Relaxed point defects in SrLuCuS3 (Cmcm)

Each is one defect in a periodic cell, named by the atoms that it adds and removes. Nearby atoms may have rearranged, and its site needn't be the most stable one. Unless it was free, the lattice is the bulk crystal's, which may come from another functional.

One S vacancy (Cu10Lu10S29Sr10), relaxed in r2SCAN:
59
Lattice="0 0 10.0115 -9.7207 -6.49 0 19.4413 0 0" pbc="T T T"
Lu -5.845 -6.48 0.023
Lu 5.845 -6.48 0.023
Lu 7.772 -0.002 0.002
Lu 11.669 -0.002 0.002
S 9.721 -1.768 0.662
S -1.943 -1.702 0.69
S 1.943 -1.702 0.69
S 5.835 -1.745 0.653
S 13.607 -1.745 0.653
S -5.863 -5.512 2.503
S -1.949 -5.53 2.503
S 1.949 -5.53 2.503
S 5.863 -5.512 2.503
Sr -3.88 -3.253 2.503
Sr 0 -3.277 2.503
Sr 3.88 -3.253 2.503
Sr 7.766 -3.288 2.503
Sr 11.675 -3.288 2.503
Cu 5.8 -0.353 2.503
Cu 9.721 -0.368 2.503
Cu 13.641 -0.353 2.503
Cu 1.248 -0.299 2.503
Cu 18.193 -0.299 2.503
S 9.721 -1.768 4.344
S -1.943 -1.702 4.316
S 1.943 -1.702 4.316
S 5.835 -1.745 4.353
S 13.607 -1.745 4.353
Lu -5.845 -6.48 4.983
Lu 5.845 -6.48 4.983
Lu 7.772 -0.002 5.003
Lu 11.669 -0.002 5.003
Lu 0 -0.016 5.059
S 7.795 -4.732 5.643
S 11.646 -4.732 5.643
S -3.888 -4.739 5.653
S 0 -4.75 5.652
S 3.888 -4.739 5.653
Cu -7.785 -6.105 7.509
Cu -3.9 -6.117 7.509
Cu 0 -6.127 7.509
Cu 3.9 -6.117 7.509
Cu 7.785 -6.105 7.509
Sr -1.948 -3.227 7.509
Sr 1.948 -3.227 7.509
Sr 5.825 -3.21 7.509
Sr 9.721 -3.205 7.509
Sr 13.616 -3.21 7.509
S 0 -0.987 7.509
S 3.875 -0.952 7.509
S 7.771 -0.964 7.509
S 11.671 -0.964 7.509
S 15.566 -0.952 7.509
S -3.888 -4.739 9.365
S 0 -4.75 9.365
S 3.888 -4.739 9.365
S 7.795 -4.732 9.374
S 11.646 -4.732 9.374
Lu 0 -0.016 9.958
